Relaxed point defects in ThPt5Al (P4/mmm)

Each is one defect in a periodic cell, named by the atoms that it adds and removes. Nearby atoms may have rearranged, and its site needn't be the most stable one. Unless it was free, the lattice is the bulk crystal's, which may come from another functional.

One Pt vacancy (Al8Pt39Th8), relaxed in r2SCAN:
55
Lattice="0 -8.2646 7.2509 -8.2646 0 7.2509 -16.5291 -16.5291 14.5017" pbc="T T T"
Al -2.066 -2.066 3.625
Pt -2.047 -4.134 5.11
Pt -4.134 -2.047 5.11
Pt -6.198 -6.198 7.251
Pt -8.263 -10.349 9.392
Pt -4.134 -10.349 9.392
Pt -10.349 -8.263 9.392
Pt -6.198 -8.269 9.382
Pt -8.269 -6.198 9.382
Pt -10.349 -4.134 9.392
Al -10.331 -10.331 10.876
Al -6.198 -10.331 10.876
Al -10.331 -6.198 10.876
Al -6.198 -6.198 10.856
Pt -6.198 -8.25 12.338
Pt -8.25 -6.198 12.338
Pt -10.349 -12.399 12.361
Pt -6.198 -12.393 12.371
Pt -12.399 -10.349 12.361
Pt -8.263 -10.312 12.361
Pt -10.312 -8.263 12.361
Pt -12.393 -6.198 12.371
Th -16.469 -16.469 14.502
Th -12.457 -16.469 14.502
Pt -10.351 -14.463 14.502
Th -16.469 -12.457 14.502
Th -12.457 -12.457 14.502
Th -8.277 -12.385 14.502
Pt -14.463 -10.351 14.502
Pt -10.331 -10.331 14.502
Th -12.385 -8.277 14.502
Pt -16.527 -18.577 16.643
Pt -12.399 -18.577 16.643
Pt -18.577 -16.527 16.643
Pt -18.577 -12.399 16.643
Pt -14.463 -16.515 16.666
Pt -16.515 -14.463 16.666
Pt -12.411 -14.463 16.666
Pt -14.463 -12.411 16.666
Al -14.463 -18.595 18.127
Al -18.595 -14.463 18.127
Al -14.463 -14.463 18.147
Pt -14.463 -20.676 19.588
Pt -16.527 -18.614 19.612
Pt -18.614 -16.527 19.612
Pt -14.463 -16.533 19.622
Pt -20.676 -14.463 19.588
Pt -16.533 -14.463 19.622
Pt -18.575 -22.728 21.753
Th -20.649 -20.649 21.753
Pt -22.728 -18.575 21.753
Pt -18.595 -18.595 21.753
Th -16.541 -16.541 21.753
Pt -20.657 -22.728 23.883
Pt -22.728 -20.657 23.883
